Relaxed structures from a DFT study of one V atom on free-standing monolayer 1H-MoS2 with O in place of both S atoms of one column

They can include metastable forms and reference structures, such as a clean host or a free molecule. Learned potentials proposed many of the starting structures, and made any amorphous part.

A slab (Mo27O2S52V, net moment 3 μB), relaxed in r2SCAN+rVV10:
82
Lattice="14.2758 8.2421 0 -14.2758 8.2421 0 0 0 17" pbc="T T F"
S -4.76 2.748 6.399
S -1.571 2.703 6.404
S 1.564 2.675 6.413
S 4.746 2.743 6.397
S -9.54 5.507 6.395
S -6.353 5.5 6.394
S -3.174 5.479 6.395
S -0.001 5.471 6.397
S 3.162 5.47 6.399
S 6.347 5.497 6.396
S 9.537 5.507 6.398
S -7.954 8.249 6.395
S -4.761 8.247 6.394
S -1.588 8.238 6.395
S 1.581 8.237 6.395
S 4.753 8.241 6.394
S 7.944 8.25 6.395
S -11.173 8.256 6.403
S 11.15 8.251 6.405
S -6.344 10.996 6.395
S -3.157 11.01 6.399
S -0.003 11.002 6.397
S 3.155 11.005 6.395
S 6.336 10.993 6.394
S -1.536 13.791 6.412
S 1.538 13.789 6.403
O -14.274 8.24 6.847
Mo -1.501 0.867 7.911
Mo -7.946 6.417 7.949
Mo -4.76 6.411 7.949
Mo 4.752 6.404 7.949
Mo -6.354 9.161 7.948
Mo -3.171 9.166 7.948
Mo 3.164 9.163 7.948
Mo 6.343 9.158 7.949
Mo 4.745 11.914 7.949
Mo -3.177 3.65 7.953
Mo 0.005 3.641 7.962
Mo 3.16 3.634 7.961
Mo -6.353 3.667 7.95
Mo 6.34 3.663 7.95
Mo -11.131 6.426 7.956
Mo -1.588 6.4 7.951
Mo 1.58 6.4 7.952
Mo 7.939 6.417 7.951
Mo -12.784 9.095 7.973
Mo -9.545 9.16 7.954
Mo -0.002 9.161 7.95
Mo 9.526 9.167 7.953
Mo -4.753 11.915 7.952
Mo -1.568 11.929 7.96
Mo 1.57 11.927 7.954
Mo -3.151 14.657 7.962
Mo 0.006 14.764 7.973
O -14.187 8.19 9.266
S 1.568 2.689 9.52
S -4.767 2.751 9.509
S -9.534 5.504 9.506
S -6.354 5.502 9.503
S -3.175 5.489 9.507
S -0.002 5.489 9.51
S 3.166 5.479 9.506
S 6.345 5.498 9.503
S 9.521 5.498 9.51
S -7.947 8.247 9.504
S -4.762 8.247 9.501
S -1.59 8.239 9.503
S 1.583 8.24 9.504
S 4.752 8.241 9.501
S 7.935 8.246 9.507
S -11.151 8.254 9.513
S -9.52 10.986 9.512
S -6.345 10.992 9.504
S -3.163 11.002 9.506
S 0.001 10.993 9.511
S 3.16 11 9.504
S 6.334 10.993 9.503
S -1.545 13.779 9.52
S 1.551 13.771 9.512
S -1.558 2.724 9.575
S 11.139 8.229 9.575
V -1.105 0.64 10.606

A slab (Mo27O2S52V, net moment 3 μB), relaxed in r2SCAN+rVV10:
82
Lattice="14.2758 8.2421 0 -14.2758 8.2421 0 0 0 17" pbc="T T F"
S -1.569 2.67 6.389
S 1.566 2.675 6.384
S 4.752 2.744 6.372
S -4.757 2.752 6.364
S -6.359 5.501 6.361
S -3.172 5.47 6.366
S -0.003 5.461 6.368
S 3.167 5.47 6.368
S 6.356 5.497 6.375
S 9.553 5.516 6.401
S -4.765 8.242 6.364
S -1.591 8.231 6.363
S 1.584 8.228 6.361
S 4.755 8.238 6.365
S 7.942 8.243 6.369
S -11.176 8.262 6.384
S -7.956 8.251 6.368
S 11.167 8.255 6.419
S -6.338 11 6.375
S -3.167 11 6.368
S 0.005 10.989 6.364
S 3.15 11.003 6.366
S 6.333 10.992 6.363
S -1.544 13.787 6.419
S 1.527 13.792 6.389
S 4.727 13.752 6.368
O 0.004 0.003 6.833
Mo -3.169 3.642 7.93
Mo -0.001 3.629 7.934
Mo 3.162 3.638 7.93
Mo -6.354 3.669 7.916
Mo 6.343 3.663 7.929
Mo -11.134 6.427 7.934
Mo -7.95 6.417 7.92
Mo -4.762 6.404 7.917
Mo -1.589 6.394 7.918
Mo 1.582 6.392 7.92
Mo 4.755 6.403 7.922
Mo 7.941 6.416 7.939
Mo 0 9.148 7.916
Mo -9.545 9.163 7.93
Mo -6.354 9.159 7.921
Mo -3.174 9.158 7.919
Mo 3.164 9.159 7.917
Mo 6.343 9.157 7.919
Mo 9.517 9.175 7.912
Mo -4.749 11.912 7.939
Mo -1.572 11.898 7.912
Mo 1.569 11.92 7.93
Mo 4.742 11.912 7.918
Mo -1.481 0.866 7.957
Mo 1.496 0.864 7.955
Mo 11.126 6.424 7.982
Mo 0.009 14.77 7.957
O 0.057 0.033 9.206
S -1.572 2.704 9.496
S 1.576 2.699 9.489
S 4.754 2.746 9.486
S -4.773 2.754 9.478
S -6.356 5.5 9.472
S -3.174 5.483 9.475
S -0.004 5.478 9.479
S 3.167 5.48 9.477
S 6.342 5.497 9.483
S 9.514 5.493 9.509
S -7.947 8.246 9.477
S -4.763 8.238 9.472
S -1.589 8.231 9.47
S 1.584 8.231 9.472
S 4.752 8.242 9.472
S -11.151 8.258 9.489
S 7.934 8.255 9.482
S -6.345 10.987 9.483
S -3.16 10.986 9.482
S -0.002 10.975 9.477
S 3.161 10.995 9.476
S 6.334 10.994 9.47
S 4.741 13.743 9.479
S 1.555 13.771 9.496
S 11.148 8.261 9.589
S -1.548 13.768 9.59
V 13.19 7.617 10.639

A slab (Mo27O2S52V, net moment 3 μB), relaxed in r2SCAN+rVV10:
82
Lattice="14.2758 8.2421 0 -14.2758 8.2421 0 0 0 17" pbc="T T F"
S -1.563 2.668 6.294
S 1.564 2.677 6.283
S 4.753 2.745 6.278
S -9.54 5.506 6.274
S -6.35 5.496 6.275
S -3.167 5.467 6.281
S -0.002 5.471 6.274
S 3.166 5.473 6.276
S 6.352 5.499 6.29
S 9.549 5.514 6.341
S -7.954 8.248 6.276
S -4.758 8.243 6.283
S -1.589 8.238 6.281
S 1.584 8.238 6.275
S 4.759 8.243 6.283
S 7.95 8.246 6.299
S 11.174 8.243 6.346
S -11.176 8.259 6.283
S -6.338 10.995 6.29
S -3.16 11.005 6.299
S -0.007 11.002 6.287
S 3.151 11.009 6.281
S 6.339 10.99 6.281
S 9.524 10.978 6.287
S -1.551 13.798 6.346
S 1.529 13.798 6.294
O 0.005 0.003 6.686
Mo 1.473 0.851 7.846
Mo -3.159 3.634 7.843
Mo 0.004 3.635 7.836
Mo 3.158 3.634 7.833
Mo -6.347 3.668 7.835
Mo 6.34 3.661 7.842
Mo -11.127 6.429 7.836
Mo -7.946 6.415 7.828
Mo -4.757 6.401 7.832
Mo -1.584 6.394 7.832
Mo 1.582 6.396 7.829
Mo 4.747 6.403 7.835
Mo -9.55 9.161 7.833
Mo -6.358 9.153 7.835
Mo -3.17 9.157 7.844
Mo 0.002 9.154 7.835
Mo 3.165 9.165 7.832
Mo 6.345 9.162 7.844
Mo 1.567 11.933 7.842
Mo 4.745 11.917 7.832
Mo -1.442 0.857 7.866
Mo 7.923 6.425 7.86
Mo 11.129 6.426 7.894
Mo 9.527 9.171 7.859
Mo -4.751 11.892 7.859
Mo -1.57 11.908 7.859
Mo 0.021 14.807 7.866
O 0.024 0.014 9.037
S -1.554 2.706 9.4
S 1.569 2.687 9.391
S 4.746 2.74 9.392
S -4.762 2.765 9.401
S -9.532 5.506 9.387
S -6.353 5.501 9.385
S -3.167 5.478 9.388
S 0.002 5.477 9.387
S 3.159 5.473 9.386
S 6.322 5.493 9.4
S -7.957 8.242 9.386
S -4.764 8.233 9.388
S -1.583 8.229 9.389
S 1.587 8.233 9.385
S 4.748 8.243 9.388
S -11.164 8.258 9.391
S 7.931 8.258 9.411
S -6.358 10.972 9.399
S -3.16 10.983 9.411
S 0.013 10.979 9.401
S 3.16 11.004 9.388
S 6.334 11 9.389
S 1.566 13.787 9.4
S 9.455 5.46 9.493
S 11.17 8.349 9.489
S -1.461 13.742 9.489
V 11.129 6.426 10.726

A slab (Mo27O2S52V, net moment 3 μB), relaxed in r2SCAN+rVV10:
82
Lattice="14.2758 8.2421 0 -14.2758 8.2421 0 0 0 17" pbc="T T F"
S -1.565 2.69 6.418
S 1.563 2.691 6.418
S 4.761 2.748 6.363
S -9.547 5.519 6.367
S -6.353 5.509 6.362
S -3.167 5.49 6.367
S -0.001 5.457 6.401
S 3.165 5.49 6.367
S 6.351 5.509 6.362
S 9.544 5.519 6.367
S -1.582 8.236 6.374
S 1.58 8.236 6.374
S -11.181 8.27 6.388
S -7.954 8.259 6.365
S -4.757 8.252 6.363
S 4.755 8.252 6.363
S 7.952 8.259 6.365
S 11.179 8.27 6.388
S -6.334 11.003 6.36
S -3.154 11.011 6.367
S -0.001 11.002 6.371
S 3.152 11.011 6.367
S 6.332 11.003 6.36
S 9.513 10.99 6.363
S -1.535 13.795 6.382
S 1.532 13.795 6.383
O -0.001 0 6.832
Mo -6.355 3.673 7.914
Mo -3.187 3.66 7.91
Mo 3.185 3.66 7.91
Mo 6.353 3.673 7.914
Mo -11.134 6.433 7.933
Mo -7.946 6.426 7.917
Mo -4.759 6.417 7.918
Mo -1.587 6.404 7.938
Mo 1.585 6.404 7.938
Mo 4.757 6.417 7.918
Mo 7.943 6.426 7.917
Mo 11.131 6.433 7.933
Mo -9.539 9.17 7.929
Mo -6.35 9.169 7.915
Mo -3.168 9.17 7.92
Mo -0.001 9.165 7.927
Mo 3.166 9.17 7.92
Mo 6.348 9.169 7.915
Mo 9.537 9.17 7.929
Mo -4.745 11.923 7.918
Mo -1.57 11.932 7.929
Mo 1.568 11.932 7.929
Mo 4.743 11.923 7.919
Mo -0.001 3.64 7.982
Mo -12.787 9.096 7.956
Mo 12.784 9.096 7.956
Mo -0.001 14.762 7.953
O -0.002 16.424 9.204
S -4.772 2.761 9.476
S 4.77 2.761 9.476
S -9.532 5.511 9.478
S -6.354 5.507 9.469
S -3.183 5.49 9.481
S -0.001 5.502 9.508
S 3.181 5.49 9.481
S 6.352 5.507 9.469
S 9.529 5.511 9.478
S -1.59 8.248 9.482
S 1.588 8.248 9.482
S -11.149 8.256 9.496
S -7.942 8.254 9.474
S -4.762 8.252 9.471
S 4.759 8.252 9.471
S 7.939 8.254 9.474
S 11.147 8.256 9.496
S -6.337 11.001 9.47
S -3.163 11.006 9.476
S -0.001 10.999 9.485
S 3.161 11.006 9.476
S 6.335 11.001 9.47
S -1.55 13.775 9.488
S 1.548 13.775 9.488
S -1.58 2.702 9.589
S 1.579 2.703 9.588
V 0 1.255 10.64

A slab (Mo27O2S52V, net moment 3 μB), relaxed in r2SCAN+rVV10:
82
Lattice="14.2758 8.2421 0 -14.2758 8.2421 0 0 0 17" pbc="T T F"
S 1.549 2.642 6.137
S -1.554 2.743 6.053
S 4.734 2.733 6.135
S -9.527 5.505 6.106
S -6.353 5.498 6.108
S -3.176 5.494 6.096
S 0.004 5.482 6.106
S 3.162 5.456 6.126
S 6.344 5.487 6.132
S 9.528 5.501 6.131
S -1.595 8.245 6.107
S 1.584 8.234 6.108
S 4.761 8.226 6.118
S 7.953 8.245 6.127
S 11.135 8.228 6.094
S -11.213 8.263 6.137
S -7.971 8.253 6.126
S -4.772 8.253 6.118
S -6.352 10.994 6.132
S -3.159 11.008 6.127
S -0.016 10.998 6.102
S 3.169 10.988 6.096
S 6.343 10.981 6.107
S 9.516 10.973 6.102
S -1.583 13.772 6.095
S 1.598 13.768 6.053
O 14.256 8.231 6.559
Mo -1.52 0.913 7.607
Mo -3.166 3.648 7.639
Mo 1.576 11.919 7.639
Mo 0.031 14.712 7.607
Mo 1.423 0.822 7.729
Mo -0.009 3.637 7.657
Mo 3.14 3.619 7.688
Mo 6.331 3.656 7.689
Mo -7.945 6.412 7.667
Mo -4.761 6.408 7.661
Mo -1.588 6.404 7.655
Mo 1.579 6.398 7.667
Mo 4.748 6.395 7.679
Mo 7.94 6.413 7.685
Mo 11.129 6.426 7.672
Mo -9.572 9.153 7.688
Mo -6.364 9.158 7.679
Mo -3.174 9.164 7.672
Mo -0.003 9.159 7.66
Mo 3.169 9.158 7.661
Mo 6.349 9.154 7.672
Mo 9.549 9.167 7.676
Mo -4.753 11.912 7.685
Mo -1.562 11.929 7.677
Mo 4.751 11.907 7.655
Mo 7.93 11.903 7.66
Mo 3.145 14.659 7.657
S -1.574 2.706 9.192
S 1.524 2.672 9.237
S 4.733 2.733 9.246
S -4.75 2.761 9.213
S -6.349 5.494 9.216
S -3.169 5.477 9.206
S -0.007 5.479 9.214
S 3.151 5.47 9.231
S 6.34 5.494 9.238
S 9.536 5.506 9.234
S -11.2 8.226 9.237
S -7.963 8.237 9.231
S -4.765 8.237 9.223
S -1.586 8.235 9.217
S 1.583 8.239 9.216
S 4.751 8.24 9.223
S 7.947 8.253 9.228
S -6.348 10.987 9.238
S -3.155 10.999 9.228
S 0.016 10.991 9.213
S 3.158 11.002 9.206
S 6.338 10.994 9.217
S 4.741 13.739 9.214
S 1.556 13.769 9.192
S 11.202 8.258 9.254
S -1.524 13.815 9.254
V 13.603 7.855 9.757
O -14.046 8.373 10.947

A slab (Mo27O2S52V, net moment 3 μB), relaxed in r2SCAN+rVV10:
82
Lattice="14.2758 8.2421 0 -14.2758 8.2421 0 0 0 17" pbc="T T F"
S -1.647 3.068 6.802
S 4.707 2.726 6.949
S 3.134 5.435 6.948
S -6.345 5.526 6.941
S 6.319 5.471 6.942
S -3.22 5.675 6.912
S -11.096 8.187 6.943
S -7.944 8.247 6.939
S 1.59 8.235 6.938
S 4.751 8.186 6.939
S 7.885 8.222 6.933
S 11.053 8.241 6.949
S -4.783 8.324 6.938
S -1.589 8.302 6.938
S 3.23 10.916 6.935
S -6.379 11.003 6.94
S -3.164 11.031 6.944
S 0.025 10.98 6.944
S 6.357 10.965 6.941
S 1.757 13.591 6.869
S -4.794 13.711 6.923
S 4.821 13.697 6.935
S 1.487 2.599 6.977
S -4.783 2.795 6.961
S -0.004 5.55 6.954
S -1.489 13.763 6.978
O 0.301 16.149 7.294
Mo -2.053 1.537 8.5
Mo 3.094 3.593 8.5
Mo -6.359 3.688 8.501
Mo -0.075 3.712 8.5
Mo 6.306 3.651 8.501
Mo -3.234 3.919 8.5
Mo -7.917 6.416 8.501
Mo 1.585 6.419 8.5
Mo 4.731 6.36 8.5
Mo 7.909 6.393 8.5
Mo -4.79 6.511 8.5
Mo -1.61 6.494 8.5
V 13.143 8.072 8.5
Mo -12.703 8.962 8.5
Mo -9.532 9.134 8.501
Mo 3.19 9.11 8.5
Mo 6.323 9.124 8.501
Mo -6.376 9.19 8.5
Mo -3.18 9.212 8.5
Mo 0.013 9.166 8.5
Mo 9.425 9.15 8.5
Mo 1.669 11.826 8.501
Mo -4.783 11.909 8.5
Mo -1.552 11.911 8.5
Mo 4.791 11.865 8.501
Mo 0.335 14.451 8.501
Mo -3.24 14.592 8.5
Mo 3.246 14.575 8.501
O 0.3 16.149 9.707
S 1.487 2.599 10.024
S -4.783 2.795 10.04
S -0.005 5.55 10.046
S -1.489 13.763 10.023
S 4.706 2.727 10.052
S 3.134 5.435 10.053
S -6.344 5.526 10.06
S 6.319 5.471 10.059
S -3.22 5.675 10.089
S -11.096 8.187 10.058
S -7.944 8.247 10.062
S 1.59 8.235 10.062
S 4.751 8.186 10.062
S 7.885 8.221 10.068
S 11.054 8.242 10.051
S -4.783 8.324 10.063
S -1.589 8.302 10.062
S 3.23 10.915 10.067
S -6.379 11.003 10.061
S -3.164 11.03 10.056
S 0.025 10.98 10.057
S 6.357 10.965 10.06
S 1.757 13.591 10.132
S -4.794 13.711 10.078
S 4.821 13.697 10.066
S -1.647 3.067 10.198

A slab (Mo27O2S52V, net moment 3 μB), relaxed in r2SCAN+rVV10:
82
Lattice="14.2758 8.2421 0 -14.2758 8.2421 0 0 0 17" pbc="T T F"
O 0.543 0.313 6.588
S 1.599 2.829 7.077
S -11.027 8.213 7.077
S 11.123 8.229 7.142
S -1.588 13.758 7.141
S -1.681 2.822 7.195
S 4.775 2.758 7.17
S -6.342 5.495 7.229
S -3.2 5.536 7.236
S -0.021 5.533 7.196
S 3.177 5.514 7.191
S 6.351 5.501 7.214
S 9.507 5.489 7.216
S -7.913 8.237 7.191
S 1.588 8.246 7.229
S 4.763 8.231 7.231
S -4.767 8.253 7.231
S -1.593 8.251 7.234
S 7.93 8.254 7.229
S 3.193 10.947 7.236
S -6.338 10.992 7.214
S -3.164 10.982 7.229
S 6.349 10.98 7.234
S 1.601 13.62 7.196
S 4.78 13.701 7.196
S -4.768 2.782 7.254
V 13.515 7.804 7.305
S 0.025 10.964 7.254
Mo 1.553 0.897 8.426
Mo -0.023 3.666 8.703
Mo 3.154 3.651 8.703
Mo -9.537 9.149 8.703
Mo 3.161 14.633 8.703
Mo -1.804 1.124 8.825
Mo -6.358 3.671 8.796
Mo -3.195 3.738 8.818
Mo 6.341 3.661 8.757
Mo -7.936 6.414 8.76
Mo -4.776 6.436 8.797
Mo -1.601 6.426 8.786
Mo 1.586 6.406 8.76
Mo 4.758 6.393 8.773
Mo 7.934 6.413 8.777
Mo 0 9.143 8.796
Mo 3.185 9.132 8.797
Mo -6.361 9.167 8.773
Mo -3.181 9.161 8.79
Mo 6.343 9.15 8.79
Mo 9.515 9.17 8.782
Mo 1.638 11.85 8.818
Mo -4.756 11.907 8.777
Mo -1.578 11.897 8.781
Mo 4.763 11.886 8.786
Mo 0.066 14.361 8.825
Mo -3.191 14.639 8.763
O 14.155 8.174 9.168
S 1.533 2.59 10.155
S -11.267 8.276 10.156
S 4.72 2.726 10.276
S 3.155 5.443 10.305
S -9.536 5.52 10.297
S -6.372 5.512 10.344
S 0.012 5.468 10.297
S 6.343 5.48 10.327
S 9.516 5.494 10.332
S 1.588 8.211 10.344
S 4.767 8.208 10.347
S 7.937 8.249 10.34
S -7.985 8.253 10.305
S -4.785 8.267 10.347
S -6.36 10.996 10.327
S -3.165 10.991 10.34
S -4.773 2.759 10.352
S -1.547 2.86 10.412
S -3.189 5.552 10.371
S -1.594 8.242 10.351
S 11.075 8.227 10.363
S 3.213 10.948 10.371
S 0.002 10.971 10.352
S 6.34 10.984 10.351
S -1.614 13.717 10.365
S 1.701 13.717 10.411

A slab (Mo27O2S52V, net moment 1 μB), relaxed in r2SCAN+rVV10:
82
Lattice="14.2758 8.2421 0 -14.2758 8.2421 0 0 0 17" pbc="T T F"
V -0.974 0.572 6.527
S 1.571 2.696 7.256
S -1.603 2.752 7.296
S -9.508 5.488 7.32
S -6.348 5.495 7.347
S -3.19 5.503 7.335
S -0.01 5.504 7.305
S 3.167 5.487 7.301
S 6.341 5.501 7.315
S 9.505 5.498 7.304
S -11.077 8.241 7.277
S -7.928 8.238 7.322
S -4.764 8.246 7.33
S -1.594 8.242 7.316
S 1.586 8.245 7.314
S 4.752 8.244 7.33
S 7.917 8.253 7.334
S 11.097 8.254 7.293
S -9.51 10.985 7.295
S -6.348 10.988 7.313
S -3.169 10.996 7.301
S 0.007 10.983 7.296
S 3.177 10.988 7.322
S 6.343 10.992 7.347
S 1.6 13.712 7.277
S -1.549 13.771 7.256
O 0.42 16.236 7.304
S -4.771 2.755 7.365
Mo 0.003 3.648 8.838
Mo 3.158 3.633 8.833
Mo -11.113 6.415 8.847
Mo -12.753 9.079 8.759
Mo -1.568 11.93 8.834
Mo -3.156 14.656 8.837
Mo 0.035 14.742 8.76
Mo -6.354 3.668 8.91
Mo -3.176 3.687 8.905
Mo 6.339 3.664 8.864
Mo -7.941 6.416 8.89
Mo -4.763 6.423 8.897
Mo -1.593 6.412 8.877
Mo 1.582 6.404 8.859
Mo 4.747 6.4 8.871
Mo 7.927 6.415 8.876
Mo 9.498 9.148 8.904
Mo -9.53 9.16 8.857
Mo -6.353 9.166 8.88
Mo -3.17 9.172 8.872
Mo -0.004 9.161 8.865
Mo 3.162 9.16 8.88
Mo 6.333 9.155 8.896
Mo -4.756 11.912 8.859
Mo 1.578 11.913 8.857
Mo 4.748 11.91 8.89
Mo -1.668 0.967 8.96
O -0.045 0.025 9.774
S 1.56 2.648 10.357
S 4.736 2.747 10.409
S -9.546 5.511 10.436
S 0.008 5.473 10.411
S 3.154 5.456 10.409
S 6.338 5.489 10.427
S 1.574 8.234 10.425
S 4.738 8.228 10.438
S -11.189 8.261 10.379
S -7.955 8.257 10.435
S -4.759 8.267 10.439
S -1.586 8.251 10.428
S -6.345 11.004 10.424
S -3.15 11.024 10.41
S -0.011 11.008 10.41
S 3.148 11.001 10.436
S -4.735 13.741 10.41
S -1.514 13.807 10.358
S 1.527 13.799 10.38
S -4.762 2.748 10.461
S -1.552 2.785 10.473
S -6.355 5.509 10.456
S -3.173 5.515 10.456
S 7.914 8.232 10.454
S 11.09 8.193 10.471
S 6.327 10.99 10.455

A slab (Mo27O2S52V, net moment 3 μB), relaxed in r2SCAN+rVV10:
82
Lattice="14.2758 8.2421 0 -14.2758 8.2421 0 0 0 17" pbc="T T F"
S 10.582 7.89 6.6
S -1.451 3.068 6.858
S -3.132 5.636 7.013
S 0.062 5.692 7.027
S 7.643 8.101 6.961
S 9.707 10.84 6.962
S 6.362 10.944 7.029
S -4.887 13.6 7.022
S -1.533 13.772 6.983
S 1.569 2.556 7.133
S 3.146 5.44 7.124
S 6.251 5.403 7.091
S -9.439 5.464 7.067
S -6.267 5.464 7.05
S -10.87 8.174 7.069
S -7.818 8.209 7.112
S 4.659 8.208 7.087
S -4.708 8.268 7.101
S -1.559 8.328 7.086
S 1.59 8.295 7.098
S -9.494 10.925 7.143
S -6.355 10.942 7.115
S -3.164 11.011 7.08
S 0.026 11.039 7.064
S 3.175 11.02 7.064
S 1.591 13.855 7.07
O 13.386 8.392 7.415
Mo 11.689 9.427 7.858
V -0.1 1.429 8.383
Mo -3.098 3.808 8.508
Mo 9.225 8.941 8.466
Mo -3.252 14.594 8.457
Mo -0.013 14.816 8.548
Mo 0.065 3.926 8.58
Mo 7.828 6.348 8.602
Mo -7.839 6.357 8.633
Mo -4.698 6.412 8.63
Mo -1.553 6.496 8.633
Mo 6.264 9.114 8.612
Mo 0.016 9.226 8.648
Mo 3.148 9.2 8.648
Mo 7.995 11.836 8.551
Mo -4.773 11.88 8.644
Mo 4.806 11.88 8.604
Mo -1.565 11.98 8.591
Mo 1.602 11.981 8.607
Mo 3.19 3.605 8.685
Mo -10.987 6.39 8.653
Mo 4.713 6.377 8.661
Mo 1.599 6.47 8.671
Mo -9.364 9.089 8.714
Mo -6.274 9.133 8.681
Mo -3.132 9.203 8.655
Mo -7.935 11.856 8.684
Mo -12.215 8.966 8.771
O -13.96 8.263 9.601
S 11.059 8.288 9.823
S -1.517 2.622 9.87
S 9.584 10.882 10.009
S 9.513 5.514 10.13
S 6.41 10.967 10.137
S 1.534 13.84 10.129
S -1.574 13.901 10.063
S 1.545 2.7 10.167
S -6.259 5.388 10.152
S -3.12 5.493 10.189
S 3.158 5.459 10.228
S 6.308 5.459 10.216
S 0.007 5.598 10.248
S -7.784 8.154 10.248
S -4.681 8.229 10.217
S 4.705 8.24 10.203
S 7.812 8.167 10.188
S -1.555 8.309 10.213
S 1.587 8.312 10.223
S -6.315 10.972 10.238
S -3.123 11.058 10.19
S 0.014 11.09 10.17
S 3.18 11.054 10.175
S 4.854 13.662 10.188
S -9.492 10.952 10.254
S -10.828 8.083 10.4

A slab (Mo27O2S52V, net moment 3 μB), relaxed in r2SCAN+rVV10:
82
Lattice="14.2758 8.2421 0 -14.2758 8.2421 0 0 0 17" pbc="T T F"
S 0.003 5.671 6.781
S 10.873 8.129 6.788
S -1.575 2.676 6.889
S 1.577 2.662 6.897
S -9.461 5.461 6.922
S -6.312 5.472 6.918
S -3.159 5.481 6.896
S 3.162 5.472 6.904
S 6.307 5.468 6.914
S -10.886 8.151 6.861
S -7.839 8.206 6.929
S -4.718 8.236 6.91
S 4.72 8.244 6.902
S 7.847 8.21 6.906
S -1.585 8.309 6.887
S 1.593 8.307 6.886
S -9.49 10.949 6.931
S -6.35 10.957 6.919
S -3.169 11.022 6.9
S 3.162 11.044 6.902
S 6.347 10.97 6.908
S 9.503 10.963 6.901
S 0.005 11.054 6.891
S -4.835 13.678 6.894
S -1.589 13.797 6.893
S 1.551 13.864 6.909
O 13.908 8.266 7.216
V 0.041 1.653 8.342
Mo -3.183 3.632 8.436
Mo -0.003 4 8.403
Mo -1.574 6.471 8.436
Mo 1.577 6.469 8.44
Mo 12.332 8.839 8.421
Mo 0.005 9.214 8.445
Mo -1.582 11.959 8.446
Mo 1.572 11.988 8.448
Mo -0.044 14.854 8.41
Mo 3.191 3.635 8.458
Mo -11.021 6.388 8.493
Mo -7.875 6.38 8.487
Mo -4.719 6.398 8.464
Mo 4.724 6.407 8.461
Mo 7.881 6.379 8.468
Mo 10.999 6.363 8.452
Mo -9.388 9.108 8.514
Mo -6.285 9.132 8.483
Mo 6.3 9.141 8.466
Mo 9.434 9.11 8.463
Mo -3.152 9.193 8.459
Mo 3.156 9.203 8.454
Mo -7.933 11.881 8.481
Mo -4.778 11.884 8.467
Mo 4.779 11.889 8.469
Mo 7.941 11.876 8.468
Mo -12.204 8.935 8.56
O 0.003 0.08 9.535
S -1.541 2.622 9.905
S 1.526 2.718 9.944
S -6.292 5.463 10.03
S -3.131 5.465 9.995
S 3.144 5.481 10.002
S 6.303 5.482 10.027
S -4.694 8.23 10.029
S 4.71 8.245 10.019
S 7.855 8.213 10.027
S -1.572 8.295 10.006
S 1.583 8.297 10.006
S -9.508 10.98 10.04
S -6.337 10.967 10.038
S -3.15 11.027 10.016
S 3.146 11.039 10.011
S 6.349 10.964 10.028
S 9.531 10.966 10.011
S 0.003 11.051 10
S -4.82 13.685 10.031
S 4.816 13.679 10.043
S -1.558 13.828 9.973
S 1.512 13.856 9.983
S -0.005 5.638 10.067
S 10.915 8.12 10.111
S -7.813 8.199 10.064
S -10.848 8.1 10.219

A slab (Mo27O2S52V, net moment 1 μB), relaxed in r2SCAN+rVV10:
82
Lattice="14.2758 8.2421 0 -14.2758 8.2421 0 0 0 17" pbc="T T F"
S -4.75 2.755 6.538
S -1.539 2.789 6.528
S -6.343 5.516 6.544
S -3.161 5.52 6.545
S 7.925 8.238 6.544
S 11.1 8.199 6.527
S 6.338 10.996 6.544
S 1.573 2.655 6.642
S 4.748 2.753 6.59
S -9.534 5.517 6.564
S 0.02 5.478 6.589
S 3.165 5.463 6.59
S 6.349 5.496 6.572
S 1.585 8.24 6.576
S 4.749 8.235 6.561
S -11.176 8.267 6.62
S -7.943 8.263 6.564
S -4.746 8.272 6.561
S -1.574 8.256 6.572
S -6.333 11.01 6.576
S -3.138 11.03 6.591
S 0 11.014 6.59
S 3.159 11.009 6.565
S -4.724 13.746 6.589
S -1.502 13.814 6.642
S 1.539 13.807 6.62
O -0.033 0.032 7.226
Mo -1.658 0.968 8.039
Mo -6.342 3.674 8.09
Mo -3.163 3.691 8.094
Mo 6.351 3.67 8.135
Mo -7.929 6.422 8.11
Mo -4.751 6.428 8.103
Mo -1.581 6.417 8.123
Mo 1.593 6.41 8.141
Mo 4.759 6.407 8.128
Mo 7.938 6.421 8.123
Mo -9.517 9.166 8.143
Mo -6.34 9.171 8.119
Mo -3.158 9.178 8.128
Mo 0.007 9.168 8.135
Mo 3.173 9.166 8.12
Mo 6.344 9.161 8.103
Mo 9.508 9.155 8.094
Mo -4.744 11.918 8.141
Mo 1.589 11.92 8.143
Mo 4.76 11.917 8.11
Mo 3.171 3.64 8.167
Mo 0.016 3.653 8.162
Mo -11.101 6.422 8.152
Mo -12.739 9.087 8.24
Mo -1.556 11.937 8.167
Mo -3.146 14.663 8.161
Mo 0.048 14.751 8.24
S -4.759 2.76 9.634
S 1.585 2.704 9.744
S -1.59 2.753 9.705
S -9.496 5.495 9.68
S -6.336 5.5 9.653
S -3.178 5.507 9.665
S 0.002 5.509 9.696
S 3.18 5.494 9.699
S 6.353 5.507 9.684
S 9.516 5.504 9.695
O -13.841 8.005 9.695
S -11.064 8.248 9.723
S -7.916 8.244 9.677
S -1.582 8.247 9.684
S -4.752 8.252 9.67
S 1.598 8.251 9.687
S 4.764 8.251 9.67
S 7.928 8.259 9.665
S 11.105 8.261 9.704
S -9.498 10.992 9.704
S -6.336 10.994 9.686
S -3.158 11.002 9.699
S 0.018 10.99 9.704
S 3.189 10.995 9.677
S 6.355 10.998 9.653
S 1.612 13.719 9.723
S -1.539 13.78 9.744
V -0.967 0.569 10.473
